Relaxed structures: P-3m1 Ta2C(0001) on I4/mcm Zr2Si(211)

11 cells of Ta2C(0001) on 2 of Zr2Si(211), with [1-100] along [1-1-1]; the film is strained by +0.3% and −2.5% in the plane and +0.9% along its normal. The learned potential PET-MAD placed the film on the substrate, for up to three pairs of terminations. DFT then relaxed up to 6 Å on each side of the interface, with the rest of the substrate held and the rest of the film rigid, and the same atoms of each slab alone.

The interface (33 C, 20 Si, 66 Ta and 40 Zr atoms), relaxed in r2SCAN+rVV10:
159
Lattice="5.3747 0 0 2.417 16.6789 0 0 0 40.32" pbc="T T F"
Si 4.585 1.375 7.187
Si 3.107 9.715 7.187
Zr 1.846 5.224 7.492
Zr 5.742 13.563 7.492
Zr 1.863 1.847 7.847
Zr 4.458 7.318 7.758
Zr 5.758 10.186 7.847
Zr 2.979 15.658 7.758
Zr 4.445 3.989 8.204
Zr 2.966 12.328 8.204
Si 1.794 7.863 8.343
Si 5.69 16.202 8.343
Si 5.83 5.917 9.719
Si 4.351 14.256 9.719
Zr 4.662 1.396 9.965
Zr 3.183 9.736 9.965
Zr 1.864 3.541 10.264
Zr 5.76 11.881 10.264
Zr 3.146 6.415 10.389
Zr 7.042 14.755 10.389
Zr 1.865 0.209 10.727
Zr 5.761 8.549 10.727
Si 4.549 4.034 11.003
Si 3.071 12.374 11.003
Si 3.247 2.134 12.287
Si 1.768 10.473 12.287
Zr 5.95 5.95 12.527
Zr 4.471 14.29 12.527
Zr 3.156 8.082 12.86
Zr 7.052 16.421 12.86
Zr 0.559 2.621 13.006
Zr 4.455 10.96 13.006
Zr 3.14 4.752 13.339
Zr 7.036 13.091 13.339
Si 1.948 0.229 13.579
Si 5.844 8.569 13.579
Si 4.514 6.653 14.884
Si 3.087 15.009 14.886
Zr 3.395 2.129 15.115
Zr 1.784 10.485 15.136
Zr 5.945 4.27 15.435
Zr 4.46 12.601 15.448
Zr 1.813 7.147 15.562
Zr 5.773 15.502 15.592
Zr 0.619 0.949 15.941
Zr 4.33 9.279 15.887
Si 3.256 4.741 16.114
Si 7.202 13.154 16.061
Si 2.035 2.838 17.489
Si 5.638 11.106 17.539
Zr 4.439 6.678 17.778
Zr 3.247 14.968 17.811
Zr 3.505 0.433 18.101
Zr 4.692 3.392 18.135
Zr 1.572 8.73 18.058
Zr 2.971 11.669 18.125
Zr 1.676 5.452 18.257
Zr 5.895 13.744 18.296
Si 0.767 0.928 18.703
Si 4.231 9.337 18.654
Ta 5.125 11.179 20.547
Ta 2.373 3.549 20.567
Ta 5.076 5.109 20.641
Ta 2.449 6.657 20.711
Ta 5.167 8.116 20.688
Ta 2.49 9.704 20.705
Ta 2.3 12.765 20.729
Ta 7.504 15.752 20.678
Ta 2.363 0.525 20.769
Ta 5.038 2.041 20.77
Ta 4.872 14.243 20.795
C 0.617 3.595 21.924
C 3.288 5.088 21.905
C 5.999 9.679 21.92
C 3.285 11.216 21.949
C 0.621 0.556 22.03
C 3.264 2.085 21.97
C 6.021 6.608 21.952
C 3.343 8.168 21.957
C 5.886 12.709 21.964
C 3.112 14.247 22.008
C 5.775 15.735 22.021
Ta 4.225 0.576 23.242
Ta 1.522 2.107 23.227
Ta 4.197 3.611 23.196
Ta 1.525 5.105 23.185
Ta 4.216 6.627 23.203
Ta 1.524 8.16 23.205
Ta 4.207 9.69 23.2
Ta 6.835 11.195 23.198
Ta 4.109 12.699 23.22
Ta 6.731 14.222 23.237
Ta 3.989 15.739 23.258
Ta 2.518 0.596 25.665
Ta 5.181 2.112 25.665
Ta 2.469 3.628 25.665
Ta 5.132 5.144 25.665
Ta 2.42 6.661 25.665
Ta 5.083 8.177 25.665
Ta 2.371 9.693 25.665
Ta 5.034 11.209 25.665
Ta 2.322 12.726 25.665
Ta 4.985 14.242 25.665
Ta 7.647 15.758 25.665
C 0.729 0.598 26.933
C 3.392 2.114 26.933
C 0.68 3.631 26.933
C 3.342 5.147 26.933
C 6.005 6.663 26.933
C 3.293 8.179 26.933
C 5.956 9.696 26.933
C 3.244 11.212 26.933
C 5.907 12.728 26.933
C 3.195 14.244 26.933
C 5.858 15.761 26.933
Ta 4.314 0.6 28.201
Ta 1.603 2.116 28.201
Ta 4.265 3.632 28.201
Ta 1.554 5.149 28.201
Ta 4.216 6.665 28.201
Ta 1.504 8.181 28.201
Ta 4.167 9.697 28.201
Ta 6.83 11.213 28.201
Ta 4.118 12.73 28.201
Ta 6.781 14.246 28.201
Ta 4.069 15.762 28.201
Ta 2.539 0.609 30.624
Ta 5.202 2.126 30.624
Ta 2.49 3.642 30.624
Ta 5.153 5.158 30.624
Ta 2.441 6.675 30.624
Ta 5.104 8.191 30.624
Ta 2.392 9.707 30.624
Ta 5.055 11.223 30.624
Ta 2.343 12.739 30.624
Ta 5.006 14.256 30.624
Ta 2.294 15.772 30.624
C 0.752 0.613 31.892
C 3.415 2.129 31.892
C 0.703 3.646 31.892
C 3.366 5.162 31.892
C 6.028 6.678 31.892
C 3.316 8.194 31.892
C 5.979 9.711 31.892
C 3.267 11.227 31.892
C 5.93 12.743 31.892
C 3.218 14.259 31.892
C 5.881 15.776 31.892
Ta 4.334 0.614 33.176
Ta 1.622 2.13 33.176
Ta 4.285 3.646 33.176
Ta 1.573 5.162 33.176
Ta 4.236 6.679 33.176
Ta 1.524 8.195 33.176
Ta 4.187 9.711 33.176
Ta 6.849 11.228 33.176
Ta 4.138 12.744 33.176
Ta 6.8 14.26 33.176
Ta 4.088 15.776 33.176

The strained slab of P-3m1 Ta2C(0001) alone (33 C and 66 Ta atoms), relaxed in r2SCAN+rVV10:
99
Lattice="5.3747 0 0 2.417 16.6789 0 0 0 25.6" pbc="T T F"
Ta 2.466 0.589 6.582
Ta 5.129 2.105 6.582
Ta 2.417 3.621 6.582
Ta 5.08 5.137 6.582
Ta 2.368 6.654 6.582
Ta 5.031 8.17 6.582
Ta 2.319 9.686 6.582
Ta 4.982 11.202 6.582
Ta 2.27 12.719 6.582
Ta 4.933 14.235 6.582
Ta 7.595 15.751 6.582
C 0.677 0.592 7.818
C 3.34 2.108 7.818
C 0.628 3.624 7.818
C 3.29 5.14 7.818
C 5.953 6.657 7.818
C 3.241 8.173 7.818
C 5.904 9.689 7.818
C 3.192 11.205 7.818
C 5.855 12.722 7.818
C 3.143 14.238 7.818
C 5.806 15.754 7.818
Ta 4.266 0.596 9.072
Ta 1.554 2.112 9.072
Ta 4.217 3.628 9.072
Ta 1.505 5.145 9.072
Ta 4.168 6.661 9.072
Ta 1.456 8.177 9.072
Ta 4.119 9.693 9.072
Ta 6.781 11.21 9.072
Ta 4.069 12.726 9.072
Ta 6.732 14.242 9.072
Ta 4.02 15.758 9.072
Ta 2.503 0.616 11.532
Ta 5.166 2.132 11.532
Ta 2.454 3.649 11.532
Ta 5.117 5.165 11.532
Ta 2.405 6.681 11.532
Ta 5.068 8.197 11.532
Ta 2.356 9.714 11.532
Ta 5.019 11.23 11.532
Ta 2.307 12.746 11.532
Ta 4.969 14.262 11.532
Ta 7.632 15.779 11.532
C 0.713 0.619 12.8
C 3.376 2.135 12.8
C 0.664 3.651 12.8
C 3.327 5.167 12.8
C 5.99 6.684 12.8
C 3.278 8.2 12.8
C 5.941 9.716 12.8
C 3.229 11.232 12.8
C 5.891 12.749 12.8
C 3.18 14.265 12.8
C 5.842 15.781 12.8
Ta 4.299 0.62 14.068
Ta 1.587 2.136 14.068
Ta 4.25 3.653 14.068
Ta 1.538 5.169 14.068
Ta 4.201 6.685 14.068
Ta 1.489 8.201 14.068
Ta 4.152 9.718 14.068
Ta 6.815 11.234 14.068
Ta 4.103 12.75 14.068
Ta 6.765 14.267 14.068
Ta 4.053 15.783 14.068
Ta 2.524 0.63 16.491
Ta 5.187 2.146 16.491
Ta 2.475 3.663 16.491
Ta 5.138 5.179 16.491
Ta 2.426 6.695 16.491
Ta 5.089 8.211 16.491
Ta 2.377 9.727 16.491
Ta 5.04 11.244 16.491
Ta 2.328 12.76 16.491
Ta 4.99 14.276 16.491
Ta 7.653 15.793 16.491
C 0.737 0.634 17.759
C 3.4 2.15 17.759
C 0.688 3.666 17.759
C 3.35 5.182 17.759
C 6.013 6.699 17.759
C 3.301 8.215 17.759
C 5.964 9.731 17.759
C 3.252 11.248 17.759
C 5.915 12.764 17.759
C 3.203 14.28 17.759
C 5.866 15.796 17.759
Ta 4.319 0.634 19.043
Ta 1.607 2.151 19.043
Ta 4.27 3.667 19.043
Ta 1.558 5.183 19.043
Ta 4.221 6.699 19.043
Ta 1.509 8.216 19.043
Ta 4.171 9.732 19.043
Ta 6.834 11.248 19.043
Ta 4.122 12.764 19.043
Ta 6.785 14.281 19.043
Ta 4.073 15.797 19.043
